Relaxed point defects in Ta2N (P-31m)

Each is one defect in a periodic cell, named by the atoms that it adds and removes. Nearby atoms may have rearranged, and its site needn't be the most stable one. Unless it was free, the lattice is the bulk crystal's, which may come from another functional.

Cr in place of one Ta atom (CrN24Ta47, net moment 1.8 μB), relaxed in r2SCAN:
72
Lattice="0 0 9.8561 5.2922 9.1664 0 -10.5844 0 0" pbc="T T T"
N -10.54 0 0.04
N -5.303 0 0.012
N -2.649 4.583 0
N 2.644 4.583 0
Cr -8.845 0 1.239
Ta -3.535 0 1.214
Ta -6.198 1.529 1.22
Ta -0.868 1.509 1.222
Ta -8.813 3.034 1.212
Ta -3.53 3.054 1.214
Ta -6.174 4.587 1.214
Ta -0.882 4.579 1.214
Ta -3.52 6.132 1.212
Ta 1.762 6.113 1.214
Ta -0.906 7.638 1.22
Ta -6.161 7.657 1.222
N -7.968 1.517 2.434
N -2.676 7.65 2.434
N -2.643 1.526 2.46
N 0.003 3.049 2.459
N -5.294 3.057 2.461
N -5.289 6.118 2.459
N -0.001 6.109 2.461
N 2.649 7.64 2.46
Ta -7.057 0 3.671
Ta -1.762 0 3.712
Ta -9.686 1.525 3.709
Ta -4.415 1.526 3.705
Ta -7.05 3.062 3.717
Ta -1.764 3.054 3.711
Ta -4.412 4.586 3.711
Ta 0.88 4.58 3.711
Ta -1.758 6.104 3.717
Ta 3.529 6.112 3.711
Ta -4.394 7.641 3.709
Ta 0.877 7.64 3.705
N -10.582 0 4.928
N -5.3 0 4.918
N -2.646 4.581 4.931
N 2.646 4.585 4.931
Ta -8.82 0 6.142
Ta -3.53 0 6.141
Ta -6.179 1.531 6.128
Ta -0.877 1.527 6.147
Ta -3.529 3.052 6.145
Ta -6.179 4.588 6.148
Ta -0.887 4.579 6.148
Ta 1.763 6.114 6.145
Ta -6.169 7.64 6.147
Ta -0.887 7.635 6.128
Ta 1.764 3.057 6.151
Ta -3.528 6.11 6.151
N -7.938 1.53 7.39
N -2.644 1.523 7.393
N 0.004 3.04 7.403
N -5.294 3.054 7.387
N -5.288 6.126 7.403
N -0.002 6.112 7.387
N -2.646 7.637 7.39
N 2.648 7.643 7.393
Ta -7.05 0 8.62
Ta -1.776 0 8.648
Ta -4.416 1.528 8.641
Ta -1.76 3.05 8.643
Ta -7.055 3.055 8.641
Ta -4.406 4.581 8.638
Ta 0.886 4.586 8.638
Ta -1.763 6.111 8.641
Ta 3.532 6.117 8.643
Ta 0.876 7.639 8.641
Ta -9.686 1.517 8.674
Ta -4.394 7.649 8.674
